Computed properties of NaLi3Sr2S4 (Cm)

NaLi3Sr2S4 was derived from Li2SrSe2 (P-3m1; itself a constructed crystal) by replacing 25% of the Li by Na in an ordered pattern, then replacing Se by S.

We optimised the atoms and lattice with plane-wave r2SCAN in our DFT code, keeping the symmetry. We then ran the hybrid HSE06 (our DFT code) and WC+SOC (GPAW) on the result. For comparison we relaxed it with PBEsol (our DFT code).

Computing times, on virtual CPUs of a shared AMD EPYC server
Method | k-points | One run
r2SCAN (our DFT code) | 6×4×6 | 94 s on 1 CPU
PBEsol (our DFT code) | 6×4×6 | 41 s on 1 CPU
WC+SOC (GPAW) | 6×4×6 | not given
r2SCAN (our DFT code, second run) | 6×4×6 | 37 s on 1 CPU
DD-RSH-CAM (VASP) | 3×2×3 | not given
HSE06 (our DFT code) | 3×2×3 | 34 s on 1 CPU
HSE06+BSE (VASP) | 6×4×6 | not given
One run is the wall time to compute the 10-atom cell from scratch, at fixed geometry with those k-points, plus any analysis of its bands, orbitals and charges, which differs between methods. One run of DD-RSH-CAM (VASP) leaves out the run for its permittivity. The time of a method with +BSE in its name includes its semilocal bands and screening, but not the run whose gap it borrows.

The formation energy's elemental references include the S8 molecule.

Monoclinic, Cm (No. 8), with a = 15.735 Å, b = 4.228 Å, c = 7.345 Å, β = 117.7°
Na 2a (0.1903, 0, 0.857)
Li 2a (0.6880, 0, 0.352), 2a (0.8118, 0, 0.154), 2a (0.3094, 0, 0.632)
S 2a (0.3779, 0, 0.050), 2a (0.8701, 0, 0.535), 2a (0.6246, 0, 0.971), 2a (0.1289, 0, 0.450)
Sr 2a (0.9980, 0, 0.000), 2a (0.5010, 0, 0.500)

At 0 K, r2SCAN finds no imaginary vibration at the zone centre.

Band gap (eV): r2SCAN gives 3.77, HSE06 gives 4.33, PBEsol gives 3.19, WC+SOC gives 3.19
Formation energy (eV/atom): r2SCAN gives −1.835, PBEsol gives −1.624
Volume per atom (Å³): r2SCAN gives 21.63, PBEsol gives 21.04
Mean static permittivity: r2SCAN gives 9.2, PBEsol gives 9.7
Bulk modulus (GPa): PBEsol gives 44
Harmonic-mean hole mass (m_e): r2SCAN gives 0.77, PBEsol gives 0.71
Mean electronic permittivity: r2SCAN gives 3.87, PBEsol gives 4.30
Shear modulus (GPa): PBEsol gives 27
Debye temperature from elasticity (K): PBEsol gives 377

In r2SCAN the gap is indirect; the valence edge is mainly S p. HLE17 in the program VASP has no result, as it failed a test of convergence. Excitons were added by the Bethe-Salpeter equation (HSE06+BSE, in VASP), on r2SCAN bands moved rigidly to the gap of HSE06. In tests, such excitons' binding energies lay 10 to 90% above those of published calculations. The ions are held still. In a polar crystal their screening weakens the real binding, at times severalfold if it is well under 1 eV. The equation's k-mesh and limited bands can put its refractive index 5% off, or 10% near the absorption edge. HSE06's gap is often 1 to 3 eV too narrow in a wide-gap crystal, and about 1 eV in a thin film, which puts the excitons too low by as much, and an index up to 15% too high. In HSE06+BSE, the lowest direct exciton's binding energy is 0.68 eV and the mean refractive index at 589 nm is 2.22. The binding energy counts from the smallest direct gap, and that exciton is dark or weak.